Relaxed structures from a DFT study of interstitial Al at the Si core of the basal 90° Shockley partial in SiC (P63mc)

They can include metastable forms and reference structures, such as a clean host or a free molecule. Learned potentials proposed many of the starting structures, and made any amorphous part.

The defect in the dipole's cell (AlC448Si448, charge +1), relaxed in r2SCAN:
897
Lattice="19.5527 -20.1928 -1.5565 17.7566 20.1928 1.5522 0 0 12.3107" pbc="T T T"
Si 8.974 -2.385 -0.185
C 8.89 -5.504 -0.063
C 17.595 -17.965 -0.007
Si 19.385 -17.34 -0.005
C 19.462 -15.448 -0.008
Si 15.95 -14.792 -0.008
Si 21.251 -14.822 -0.01
C 15.973 -12.905 -0.01
C 21.287 -12.919 -0.013
Si 14.211 -12.271 -0.01
Si 19.516 -12.286 -0.011
Si 24.855 -12.308 -0.02
C 14.205 -10.401 -0.013
C 19.521 -10.395 -0.011
C 24.867 -10.395 -0.015
Si 12.43 -9.788 -0.015
Si 17.744 -9.764 -0.011
Si 23.085 -9.754 -0.012
Si 28.434 -9.759 -0.018
C 12.411 -7.917 -0.02
C 17.719 -7.873 -0.01
C 23.077 -7.841 -0.01
C 28.444 -7.826 -0.013
Si 8.883 -7.352 -0.036
Si 14.17 -7.281 -0.012
Si 19.488 -7.241 -0.009
Si 24.86 -7.196 -0.009
Si 30.239 -7.207 -0.018
C 14.128 -5.406 -0.009
C 19.432 -5.352 -0.007
C 24.832 -5.28 -0.004
C 30.27 -5.287 -0.021
Si 10.644 -4.886 -0.019
Si 5.412 -4.812 -0.021
Si 15.871 -4.748 -0.006
Si 21.195 -4.708 -0.007
Si 32.1 -4.704 -0.009
Si 26.621 -4.608 0.02
C 10.652 -3.056 -0.009
C 5.495 -2.927 -0.018
C 15.769 -2.857 0.002
C 21.071 -2.814 -0.006
C 32.198 -2.807 -0.009
Si 13.984 -2.253 0.004
Si 3.796 -2.238 0.012
Si 19.25 -2.198 -0.001
Si 24.626 -2.118 0.008
Si 30.424 -2.134 -0.001
C 13.777 -0.366 0.028
C 19.024 -0.314 0.008
C 30.829 -0.268 0.038
C 36.028 -0.305 0
C 26.572 -2.652 0.065
C 4.062 -0.346 0.073
Si 5.937 0.244 0.124
Si 11.985 0.23 0.071
Si 27.089 0.446 0.491
Si 9.404 0.205 1.202
C 8.074 -3.028 1.363
Si 25 0.522 1.43
C 8.966 2.096 1.413
C 20.243 -17.98 1.537
C 22.125 -15.464 1.531
C 16.813 -15.432 1.529
Si 18.593 -14.807 1.529
Si 23.924 -14.849 1.522
C 13.327 -12.882 1.528
C 18.626 -12.912 1.528
C 23.956 -12.937 1.521
Si 16.861 -12.279 1.528
Si 22.182 -12.294 1.526
C 11.549 -10.41 1.524
C 16.861 -10.398 1.527
C 22.192 -10.393 1.527
C 27.541 -10.405 1.521
Si 9.773 -9.804 1.522
Si 15.086 -9.774 1.527
Si 20.41 -9.761 1.528
Si 25.762 -9.753 1.524
C 9.765 -7.943 1.51
C 15.062 -7.893 1.525
C 20.391 -7.862 1.529
C 25.764 -7.829 1.528
Si 11.529 -7.323 1.525
Si 16.823 -7.256 1.529
Si 22.167 -7.226 1.53
Si 27.55 -7.186 1.53
C 6.259 -5.457 1.515
C 11.508 -5.464 1.529
C 16.769 -5.372 1.532
C 22.116 -5.33 1.531
C 27.56 -5.261 1.537
Si 8.031 -4.876 1.457
Si 13.24 -4.786 1.529
Si 18.522 -4.727 1.533
Si 23.889 -4.677 1.532
Si 29.394 -4.663 1.534
C 2.897 -2.872 1.543
C 13.165 -2.897 1.542
C 18.403 -2.835 1.538
C 23.769 -2.78 1.534
C 29.472 -2.765 1.54
Si 6.376 -2.358 1.526
Si 11.394 -2.31 1.526
Si 16.601 -2.217 1.544
Si 21.924 -2.178 1.535
Si 33.147 -2.182 1.539
C 21.669 -0.294 1.537
C 33.428 -0.289 1.543
Si 19.869 0.327 1.544
Si 35.206 0.333 1.546
Si 29.978 0.381 1.54
C 19.711 2.22 1.543
C 24.906 2.379 1.538
Si 5.187 2.798 1.545
Si 10.749 2.758 1.515
Si 16.144 2.822 1.547
Si 21.45 2.866 1.543
C 5.252 4.699 1.536
C 10.686 4.662 1.53
C 16.062 4.713 1.543
C 21.388 4.749 1.543
C 31.927 4.779 1.545
Si 7.058 5.31 1.508
Si 12.466 5.317 1.539
Si 17.831 5.356 1.543
Si 23.134 5.406 1.549
C 7.079 7.233 1.526
C 12.442 7.228 1.54
C 17.795 7.251 1.542
C 23.115 7.282 1.543
C 28.424 7.324 1.542
Si 10.654 7.855 1.537
Si 16.01 7.87 1.542
Si 21.336 7.888 1.542
Si 26.649 7.923 1.545
C 10.658 9.775 1.541
C 16.007 9.764 1.543
C 21.328 9.764 1.541
C 26.644 9.778 1.535
Si 14.23 10.4 1.543
Si 19.557 10.396 1.543
Si 24.866 10.385 1.538
C 14.255 12.307 1.547
C 19.574 12.285 1.544
C 24.866 12.25 1.534
Si 16.044 12.926 1.547
Si 21.349 12.898 1.542
C 21.393 14.779 1.543
Si 27.675 -2.115 1.6
C 11.152 -0.421 1.592
C 1.356 -0.318 1.555
C 16.377 -0.332 1.563
Si 3.162 0.303 1.57
Si 14.558 0.285 1.586
C 3.36 2.195 1.553
C 14.374 2.178 1.551
C 30.099 2.285 1.567
Si 31.885 2.895 1.553
Si 26.65 2.984 1.599
C 26.667 4.833 1.555
Si 28.425 5.469 1.555
C 16.103 14.82 1.55
Si 17.9 15.447 1.55
C 18.017 17.344 1.557
Si 16.272 17.991 1.556
C 28.201 -0.254 1.735
C 6.748 -0.522 1.759
C 8.278 -0.527 2.472
Si 8.809 -2.357 2.906
Si 8.883 -7.339 3.044
C 8.879 -5.48 3.02
Si 10.618 -4.831 3.049
Si 24.67 -2.126 3.045
C 24.37 -0.243 3.018
C 30.84 -0.246 3.043
Si 7.943 2.721 2.972
C 7.955 4.644 3.026
C 17.586 -17.965 3.071
Si 19.378 -17.34 3.073
C 19.458 -15.448 3.069
Si 15.957 -14.78 3.068
Si 21.247 -14.821 3.067
C 15.979 -12.897 3.067
C 21.285 -12.919 3.065
Si 14.213 -12.274 3.068
Si 19.514 -12.287 3.067
Si 24.857 -12.31 3.058
C 14.207 -10.404 3.066
C 19.521 -10.396 3.067
C 24.868 -10.397 3.063
Si 12.433 -9.792 3.063
Si 17.743 -9.766 3.067
Si 23.085 -9.756 3.066
Si 28.434 -9.759 3.062
C 12.417 -7.927 3.059
C 17.718 -7.875 3.068
C 23.076 -7.845 3.067
C 28.444 -7.828 3.07
Si 14.172 -7.283 3.063
Si 19.488 -7.242 3.069
Si 24.858 -7.201 3.067
Si 30.238 -7.208 3.075
C 14.13 -5.407 3.064
C 19.431 -5.353 3.071
C 24.83 -5.29 3.067
C 30.269 -5.29 3.085
Si 5.412 -4.818 3.065
Si 15.87 -4.747 3.071
Si 21.195 -4.709 3.071
Si 32.098 -4.701 3.076
Si 26.62 -4.628 3.067
C 5.501 -2.941 3.073
C 10.575 -2.937 3.056
C 15.763 -2.855 3.079
C 21.073 -2.816 3.073
C 32.197 -2.803 3.083
C 26.569 -2.696 3.058
Si 3.792 -2.248 3.082
Si 13.974 -2.248 3.086
Si 19.253 -2.201 3.077
Si 30.429 -2.115 3.081
C 13.689 -0.366 3.141
C 3.979 -0.35 3.112
C 19.033 -0.316 3.079
C 36.033 -0.305 3.092
Si 5.771 0.241 3.147
Si 0.527 0.32 3.102
Si 17.233 0.311 3.089
Si 22.522 0.355 3.059
Si 32.592 0.356 3.069
C 6.072 2.132 3.068
C 11.657 2.121 3.086
C 17.061 2.204 3.083
C 22.347 2.245 3.079
C 32.725 2.253 3.083
C 27.536 2.369 3.123
Si 2.497 2.832 3.095
Si 13.446 2.784 3.09
Si 18.814 2.843 3.081
Si 24.06 2.928 3.101
Si 34.502 2.871 3.082
Si 29.286 3.001 3.098
C 13.373 4.682 3.08
C 18.735 4.73 3.081
C 24.028 4.798 3.093
C 29.303 4.85 3.08
Si 9.758 5.281 3.065
Si 15.152 5.336 3.082
Si 20.492 5.374 3.082
Si 25.777 5.446 3.097
Si 31.077 5.44 3.084
C 9.758 7.21 3.074
C 15.12 7.239 3.081
C 20.46 7.261 3.081
C 25.769 7.309 3.082
Si 7.979 7.865 3.068
Si 13.331 7.861 3.081
Si 18.679 7.878 3.081
Si 23.99 7.905 3.082
Si 29.313 7.924 3.082
C 13.332 9.767 3.083
C 18.672 9.764 3.081
C 23.983 9.769 3.077
Si 11.554 10.419 3.081
Si 16.899 10.398 3.082
Si 22.21 10.391 3.08
C 11.572 12.344 3.084
C 16.922 12.295 3.085
C 22.218 12.269 3.08
Si 13.372 12.946 3.086
Si 18.702 12.916 3.084
Si 23.991 12.869 3.073
C 13.422 14.845 3.09
C 18.759 14.806 3.088
Si 20.544 15.426 3.085
Si 15.235 15.46 3.09
C 15.35 17.358 3.095
Si 18.922 17.978 3.097
Si 11.814 0.22 3.188
Si 27.9 0.554 3.426
Si 8.341 0.214 4.294
C 8.06 -3.007 4.496
Si 29.984 0.536 4.497
C 8.796 2.083 4.503
C 20.238 -17.978 4.611
C 22.123 -15.463 4.605
C 16.809 -15.435 4.608
Si 18.59 -14.809 4.609
Si 23.923 -14.848 4.597
C 13.326 -12.887 4.607
C 18.625 -12.913 4.607
C 23.955 -12.936 4.597
Si 16.86 -12.28 4.607
Si 22.181 -12.294 4.603
C 11.55 -10.41 4.602
C 16.86 -10.398 4.607
C 22.192 -10.394 4.604
C 27.54 -10.407 4.598
Si 9.773 -9.806 4.595
Si 15.086 -9.774 4.605
Si 20.41 -9.761 4.606
Si 25.761 -9.753 4.602
C 9.765 -7.945 4.582
C 15.061 -7.892 4.604
C 20.392 -7.86 4.607
C 25.762 -7.829 4.606
Si 11.528 -7.321 4.588
Si 16.822 -7.256 4.607
Si 22.168 -7.224 4.607
Si 27.546 -7.181 4.609
C 6.26 -5.463 4.597
C 11.506 -5.459 4.582
C 16.768 -5.372 4.609
C 22.122 -5.326 4.608
C 27.537 -5.245 4.617
Si 8.022 -4.867 4.556
Si 13.246 -4.798 4.604
Si 18.521 -4.728 4.61
Si 23.899 -4.672 4.606
Si 29.343 -4.608 4.609
C 2.9 -2.867 4.623
C 13.179 -2.919 4.614
C 18.402 -2.836 4.613
C 23.803 -2.77 4.598
C 29.344 -2.628 4.606
Si 11.413 -2.363 4.626
Si 6.38 -2.298 4.609
Si 16.603 -2.218 4.617
Si 21.941 -2.175 4.606
Si 33.144 -2.177 4.615
Si 27.381 -2.076 4.646
C 1.375 -0.318 4.649
C 16.391 -0.332 4.623
C 21.685 -0.294 4.594
C 33.383 -0.284 4.62
Si 14.584 0.287 4.64
Si 19.878 0.326 4.609
Si 35.181 0.335 4.625
Si 25.099 0.381 4.615
C 3.374 2.189 4.637
C 14.39 2.181 4.623
C 19.713 2.22 4.618
C 24.958 2.283 4.625
C 30.151 2.39 4.619
Si 10.68 2.686 4.599
Si 5.207 2.784 4.629
Si 16.151 2.825 4.621
Si 21.454 2.862 4.62
Si 31.905 2.937 4.62
Si 26.664 2.985 4.65
C 10.653 4.621 4.61
C 5.259 4.689 4.616
C 16.066 4.715 4.619
C 21.389 4.748 4.619
C 26.662 4.839 4.633
C 31.946 4.808 4.62
Si 7.066 5.296 4.588
Si 12.449 5.297 4.616
Si 17.833 5.357 4.619
Si 23.134 5.415 4.623
Si 28.428 5.454 4.628
C 7.082 7.225 4.604
C 12.434 7.217 4.618
C 17.797 7.251 4.619
C 23.114 7.288 4.62
C 28.427 7.318 4.621
Si 10.652 7.856 4.614
Si 16.011 7.87 4.619
Si 21.336 7.89 4.619
Si 26.651 7.917 4.62
C 10.658 9.775 4.618
C 16.007 9.765 4.621
C 21.328 9.766 4.619
C 26.643 9.774 4.612
Si 14.23 10.403 4.621
Si 19.556 10.396 4.62
Si 24.868 10.386 4.615
C 14.255 12.309 4.624
C 19.573 12.285 4.622
C 24.868 12.254 4.611
Si 16.045 12.927 4.625
Si 21.348 12.897 4.62
C 16.104 14.821 4.628
C 21.392 14.777 4.622
Si 17.9 15.448 4.628
C 18.018 17.346 4.636
Si 16.272 17.991 4.636
C 6.596 -0.402 4.689
C 26.875 -0.249 4.703
Si 3.191 0.298 4.671
C 11.021 -0.534 4.836
C 9.481 -0.555 5.514
Si 8.974 -2.386 5.971
C 17.585 -17.966 6.147
Si 19.379 -17.342 6.15
C 19.459 -15.449 6.147
Si 15.946 -14.794 6.146
Si 21.249 -14.823 6.145
C 15.972 -12.906 6.145
C 21.286 -12.92 6.143
Si 14.21 -12.273 6.144
Si 19.515 -12.287 6.144
Si 24.855 -12.308 6.136
C 14.205 -10.402 6.143
C 19.521 -10.396 6.144
C 24.866 -10.396 6.141
Si 12.43 -9.788 6.14
Si 17.744 -9.765 6.145
Si 23.084 -9.755 6.143
Si 28.434 -9.759 6.139
C 12.411 -7.917 6.136
C 17.719 -7.874 6.145
C 23.075 -7.845 6.146
C 28.443 -7.828 6.145
Si 8.883 -7.352 6.119
Si 14.17 -7.282 6.143
Si 19.488 -7.242 6.146
Si 24.857 -7.201 6.145
Si 30.237 -7.207 6.138
C 8.89 -5.504 6.092
C 14.128 -5.406 6.147
C 19.432 -5.353 6.148
C 24.827 -5.29 6.149
C 30.264 -5.287 6.135
Si 10.644 -4.886 6.136
Si 5.412 -4.812 6.134
Si 15.871 -4.749 6.149
Si 21.195 -4.709 6.146
Si 32.088 -4.692 6.145
C 10.652 -3.056 6.147
C 5.496 -2.927 6.137
C 21.074 -2.815 6.142
C 32.173 -2.785 6.142
Si 19.253 -2.2 6.149
Si 30.388 -2.106 6.129
C 19.03 -0.315 6.149
C 24.247 -0.268 6.145
C 30.673 -0.214 6.1
Si 22.489 0.342 6.149
Si 32.517 0.366 6.133
C 11.684 2.122 6.142
Si 7.954 2.724 6.091
C 7.958 4.647 6.126
Si 9.759 5.284 6.144
Si 7.979 7.865 6.146
Si 26.615 -4.625 6.173
C 15.768 -2.858 6.157
C 26.557 -2.695 6.215
Si 13.984 -2.254 6.159
Si 3.797 -2.238 6.168
Si 24.63 -2.119 6.168
C 13.777 -0.366 6.183
C 4.064 -0.346 6.23
C 36.025 -0.305 6.158
Si 11.985 0.229 6.226
Si 0.513 0.322 6.173
Si 17.223 0.31 6.164
C 6.102 2.141 6.185
C 17.057 2.204 6.161
C 22.342 2.241 6.154
C 32.708 2.255 6.158
C 27.528 2.383 6.191
Si 2.492 2.835 6.17
Si 13.459 2.795 6.153
Si 18.811 2.841 6.157
Si 24.061 2.925 6.151
Si 34.493 2.868 6.161
Si 29.279 2.962 6.158
C 13.378 4.689 6.155
C 18.734 4.729 6.157
C 24.026 4.798 6.153
C 29.3 4.829 6.165
Si 15.155 5.339 6.156
Si 20.492 5.373 6.157
Si 25.775 5.449 6.164
Si 31.072 5.432 6.159
C 9.759 7.213 6.152
C 15.122 7.24 6.157
C 20.46 7.261 6.158
C 25.768 7.311 6.161
Si 13.332 7.859 6.156
Si 18.679 7.878 6.158
Si 23.99 7.906 6.158
Si 29.314 7.924 6.157
C 13.334 9.765 6.158
C 18.672 9.764 6.159
C 23.983 9.77 6.154
Si 11.556 10.414 6.158
Si 16.898 10.398 6.16
Si 22.21 10.391 6.157
C 11.577 12.332 6.163
C 16.921 12.296 6.163
C 22.218 12.269 6.157
Si 13.373 12.946 6.165
Si 18.703 12.917 6.162
Si 23.992 12.866 6.152
C 13.424 14.846 6.169
C 18.759 14.807 6.166
Si 20.545 15.429 6.164
Si 15.234 15.463 6.168
C 15.348 17.362 6.173
Si 18.925 17.979 6.178
Si 5.938 0.244 6.28
Si 27.184 0.552 6.358
Si 9.404 0.205 7.357
C 8.074 -3.028 7.519
Si 8.031 -4.876 7.612
C 8.966 2.096 7.569
C 20.239 -17.98 7.691
C 22.124 -15.465 7.686
C 16.81 -15.434 7.685
Si 18.591 -14.808 7.684
Si 23.924 -14.849 7.678
C 13.325 -12.886 7.684
C 18.625 -12.913 7.683
C 23.955 -12.937 7.677
Si 16.861 -12.28 7.683
Si 22.181 -12.294 7.681
C 11.549 -10.41 7.681
C 16.86 -10.398 7.682
C 22.192 -10.393 7.682
C 27.54 -10.405 7.677
Si 9.773 -9.805 7.676
Si 15.086 -9.775 7.682
Si 20.409 -9.762 7.684
Si 25.761 -9.753 7.68
C 9.765 -7.943 7.665
C 15.062 -7.894 7.681
C 20.39 -7.863 7.685
C 25.762 -7.829 7.684
Si 11.529 -7.323 7.68
Si 16.823 -7.256 7.684
Si 22.165 -7.227 7.684
Si 27.548 -7.185 7.687
C 6.259 -5.457 7.671
C 11.508 -5.464 7.684
C 16.769 -5.372 7.687
C 22.113 -5.333 7.686
C 27.555 -5.26 7.696
Si 13.24 -4.786 7.685
Si 18.522 -4.727 7.687
Si 23.885 -4.681 7.685
Si 29.386 -4.659 7.687
C 2.896 -2.872 7.698
C 13.165 -2.897 7.697
C 18.405 -2.834 7.69
C 23.758 -2.793 7.683
C 29.456 -2.758 7.687
Si 6.376 -2.358 7.682
Si 11.394 -2.31 7.681
Si 16.602 -2.216 7.697
Si 21.92 -2.175 7.685
Si 33.13 -2.179 7.686
Si 27.653 -2.113 7.702
C 11.152 -0.421 7.747
C 1.356 -0.318 7.71
C 16.378 -0.331 7.713
C 21.643 -0.297 7.676
C 28.175 -0.254 7.718
C 33.375 -0.284 7.665
Si 3.162 0.303 7.725
Si 14.559 0.285 7.738
Si 19.861 0.326 7.688
Si 35.178 0.334 7.686
Si 29.917 0.396 7.686
Si 25.106 0.516 7.657
C 3.359 2.195 7.708
C 14.374 2.178 7.705
C 19.708 2.22 7.694
C 30.088 2.286 7.699
C 24.915 2.383 7.707
Si 5.187 2.798 7.7
Si 10.75 2.758 7.671
Si 16.143 2.822 7.7
Si 21.449 2.862 7.69
Si 31.872 2.894 7.696
Si 26.645 3.016 7.705
C 5.251 4.699 7.691
C 10.686 4.661 7.686
C 16.062 4.713 7.697
C 21.388 4.748 7.696
C 31.924 4.778 7.699
C 26.666 4.857 7.718
Si 7.058 5.31 7.664
Si 12.466 5.317 7.694
Si 17.831 5.356 7.696
Si 23.134 5.406 7.695
Si 28.43 5.465 7.695
C 7.079 7.232 7.682
C 12.442 7.228 7.696
C 17.795 7.251 7.697
C 23.115 7.283 7.697
C 28.427 7.323 7.698
Si 10.654 7.855 7.693
Si 16.01 7.87 7.697
Si 21.336 7.889 7.696
Si 26.65 7.921 7.696
C 10.658 9.775 7.697
C 16.007 9.764 7.699
C 21.328 9.765 7.696
C 26.644 9.777 7.69
Si 14.23 10.401 7.699
Si 19.557 10.396 7.698
Si 24.866 10.385 7.692
C 14.254 12.308 7.702
C 19.574 12.285 7.7
C 24.867 12.25 7.689
Si 16.044 12.927 7.702
Si 21.349 12.899 7.697
C 16.102 14.822 7.706
C 21.393 14.779 7.699
Si 17.899 15.448 7.706
C 18.015 17.345 7.713
Si 16.269 17.992 7.712
C 6.749 -0.522 7.915
C 8.279 -0.527 8.628
Si 27.044 0.471 8.965
Si 8.81 -2.357 9.062
Si 7.943 2.721 9.127
C 17.584 -17.965 9.224
Si 19.378 -17.34 9.227
C 19.458 -15.448 9.224
Si 15.96 -14.78 9.225
Si 21.247 -14.821 9.222
C 15.979 -12.898 9.223
C 21.285 -12.919 9.22
Si 14.213 -12.274 9.223
Si 19.514 -12.287 9.222
Si 24.857 -12.309 9.213
C 14.207 -10.405 9.221
C 19.521 -10.396 9.223
C 24.868 -10.396 9.219
Si 12.433 -9.792 9.218
Si 17.743 -9.766 9.222
Si 23.086 -9.755 9.221
Si 28.433 -9.758 9.218
C 12.418 -7.927 9.214
C 17.718 -7.875 9.223
C 23.077 -7.843 9.223
C 28.443 -7.825 9.227
Si 8.883 -7.338 9.199
Si 14.173 -7.282 9.218
Si 19.487 -7.242 9.224
Si 24.859 -7.196 9.222
Si 30.237 -7.205 9.231
C 8.879 -5.48 9.175
C 14.131 -5.407 9.22
C 19.431 -5.353 9.226
C 24.83 -5.282 9.223
C 30.266 -5.284 9.24
Si 5.412 -4.818 9.22
Si 10.618 -4.83 9.204
Si 15.871 -4.746 9.226
Si 21.194 -4.709 9.225
Si 32.096 -4.702 9.231
Si 26.617 -4.607 9.221
C 5.501 -2.941 9.229
C 10.575 -2.937 9.212
C 15.765 -2.854 9.234
C 21.069 -2.816 9.227
C 32.191 -2.805 9.237
C 26.563 -2.653 9.209
Si 3.791 -2.248 9.237
Si 13.975 -2.247 9.241
Si 19.251 -2.198 9.23
Si 24.616 -2.118 9.202
Si 30.417 -2.128 9.224
C 19.023 -0.314 9.229
C 24.215 -0.275 9.18
C 30.818 -0.262 9.171
C 36.018 -0.304 9.234
Si 17.228 0.311 9.241
Si 22.458 0.338 9.215
Si 32.581 0.356 9.209
C 6.072 2.132 9.223
C 11.658 2.121 9.242
C 17.058 2.205 9.237
C 22.324 2.24 9.233
C 32.709 2.252 9.236
Si 2.495 2.832 9.25
Si 13.447 2.783 9.245
Si 18.809 2.844 9.233
Si 24.032 2.931 9.231
Si 34.495 2.87 9.237
Si 29.311 2.999 9.209
C 7.955 4.644 9.181
C 13.373 4.682 9.236
C 18.733 4.73 9.234
C 24.018 4.802 9.247
C 29.298 4.839 9.239
Si 9.758 5.281 9.22
Si 15.152 5.336 9.237
Si 20.491 5.374 9.234
Si 31.08 5.436 9.238
Si 25.762 5.463 9.238
C 9.758 7.21 9.23
C 15.12 7.239 9.237
C 20.46 7.262 9.235
C 25.765 7.318 9.238
Si 7.979 7.865 9.224
Si 13.331 7.861 9.236
Si 18.679 7.878 9.235
Si 23.986 7.909 9.236
Si 29.313 7.924 9.235
C 13.332 9.768 9.238
C 18.672 9.764 9.236
C 23.982 9.771 9.232
Si 11.554 10.42 9.236
Si 16.898 10.398 9.237
Si 22.209 10.392 9.235
C 11.57 12.346 9.24
C 16.922 12.296 9.24
C 22.218 12.27 9.235
Si 13.37 12.949 9.239
Si 18.702 12.917 9.24
Si 23.991 12.869 9.228
C 13.418 14.85 9.241
C 18.759 14.806 9.243
Si 20.544 15.427 9.24
Si 15.23 15.464 9.244
C 15.338 17.363 9.247
C 13.691 -0.366 9.296
C 3.979 -0.35 9.267
Si 5.771 0.241 9.302
Si 11.815 0.22 9.343
Si 0.519 0.32 9.252
C 27.524 2.349 9.297
Si 18.921 17.978 9.252
Si 8.341 0.214 10.449
C 9.766 -7.945 10.738
Si 11.528 -7.321 10.744
C 11.507 -5.458 10.737
Si 8.022 -4.867 10.711
C 8.06 -3.007 10.651
Si 25.022 0.382 10.719
C 8.796 2.083 10.659
Si 7.066 5.296 10.743
C 20.239 -17.978 10.765
C 22.124 -15.463 10.76
C 16.812 -15.434 10.764
Si 18.593 -14.807 10.764
Si 23.923 -14.847 10.752
C 13.324 -12.886 10.763
C 18.626 -12.912 10.762
C 23.955 -12.936 10.752
Si 16.861 -12.279 10.763
Si 22.181 -12.293 10.758
C 11.55 -10.411 10.757
C 16.86 -10.398 10.762
C 22.192 -10.392 10.76
C 27.539 -10.406 10.754
Si 9.773 -9.805 10.751
Si 15.086 -9.773 10.76
Si 20.41 -9.76 10.761
Si 25.762 -9.751 10.757
C 15.061 -7.891 10.759
C 20.392 -7.86 10.762
C 25.763 -7.824 10.762
Si 16.823 -7.256 10.762
Si 22.168 -7.223 10.762
Si 27.545 -7.173 10.764
C 6.259 -5.463 10.752
C 16.768 -5.371 10.765
C 22.12 -5.327 10.764
C 27.537 -5.227 10.772
Si 13.247 -4.797 10.759
Si 18.522 -4.726 10.766
Si 23.896 -4.673 10.765
Si 29.347 -4.601 10.767
C 2.899 -2.867 10.777
C 13.179 -2.918 10.769
C 18.403 -2.834 10.77
C 23.789 -2.776 10.765
C 29.357 -2.61 10.771
Si 11.414 -2.363 10.782
Si 6.38 -2.298 10.764
Si 16.603 -2.216 10.773
Si 21.925 -2.173 10.764
Si 33.147 -2.185 10.768
Si 27.401 -2.039 10.796
C 6.596 -0.402 10.844
C 1.371 -0.318 10.799
C 16.391 -0.331 10.781
C 21.627 -0.296 10.758
C 33.384 -0.287 10.767
Si 3.189 0.298 10.824
Si 14.584 0.287 10.796
Si 19.848 0.326 10.769
Si 35.183 0.335 10.774
Si 30.212 0.408 10.763
Al 28.213 1.236 10.85
C 3.373 2.189 10.791
C 14.389 2.181 10.779
C 19.7 2.221 10.774
C 24.91 2.288 10.772
C 30.14 2.369 10.79
Si 10.68 2.686 10.754
Si 5.207 2.784 10.784
Si 16.151 2.825 10.777
Si 21.438 2.866 10.769
Si 31.908 2.934 10.781
Si 26.554 3.051 10.794
C 10.653 4.621 10.765
C 5.259 4.689 10.771
C 16.066 4.715 10.775
C 21.384 4.751 10.774
C 31.946 4.805 10.778
C 26.652 4.862 10.789
Si 12.449 5.297 10.771
Si 17.833 5.357 10.774
Si 23.126 5.42 10.775
Si 28.428 5.456 10.78
C 7.081 7.225 10.759
C 12.434 7.217 10.773
C 17.797 7.251 10.775
C 23.111 7.291 10.776
C 28.425 7.314 10.776
Si 10.652 7.856 10.769
Si 16.011 7.87 10.775
Si 21.333 7.892 10.775
Si 26.648 7.92 10.776
C 10.658 9.775 10.773
C 16.007 9.765 10.776
C 21.327 9.767 10.774
C 26.643 9.774 10.769
Si 14.231 10.403 10.775
Si 19.556 10.396 10.776
Si 24.867 10.387 10.77
C 14.255 12.309 10.777
C 19.573 12.285 10.778
C 24.868 12.254 10.766
Si 16.044 12.928 10.778
Si 21.348 12.898 10.775
C 16.102 14.822 10.781
C 21.392 14.778 10.777
Si 17.899 15.449 10.782
C 18.014 17.347 10.789
Si 16.267 17.992 10.787
C 26.853 -0.19 10.871
C 11.021 -0.534 10.991
C 9.481 -0.555 11.669
Si 7.954 2.725 12.246
C 24.201 -0.256 12.262
Si 0.515 0.322 12.326
Si 17.219 0.31 12.327
Si 22.444 0.348 12.286
Si 32.597 0.353 12.331
C 6.102 2.142 12.34
C 11.684 2.122 12.297
C 17.055 2.204 12.32
C 22.323 2.246 12.307
C 27.512 2.333 12.338
C 32.716 2.25 12.32
Si 2.493 2.835 12.324
Si 13.459 2.795 12.309
Si 18.809 2.842 12.316
Si 24.03 2.937 12.309
Si 34.501 2.87 12.319
C 7.958 4.647 12.281
C 13.378 4.689 12.311
C 18.733 4.729 12.315
C 24.019 4.803 12.309
C 29.295 4.838 12.324
Si 9.759 5.285 12.299
Si 15.155 5.339 12.312
Si 20.49 5.374 12.314
Si 31.081 5.436 12.317
Si 25.766 5.456 12.336
C 9.759 7.213 12.307
C 15.122 7.24 12.313
C 20.46 7.262 12.314
C 25.766 7.313 12.319
Si 7.979 7.865 12.301
Si 13.332 7.86 12.311
Si 18.679 7.878 12.314
Si 23.986 7.907 12.315
Si 29.312 7.924 12.314
C 13.334 9.765 12.313
C 18.672 9.764 12.315
C 23.983 9.77 12.31
Si 11.556 10.414 12.313
Si 16.898 10.398 12.315
Si 22.209 10.391 12.312
C 11.577 12.333 12.317
C 16.921 12.296 12.317
C 22.218 12.269 12.313
Si 13.374 12.943 12.318
Si 18.702 12.917 12.317
Si 23.991 12.866 12.307
C 13.427 14.841 12.321
C 18.759 14.807 12.32
Si 20.544 15.429 12.319
Si 15.235 15.46 12.322
C 15.35 17.36 12.327
Si 18.923 17.979 12.332
Si 29.32 3.003 12.379
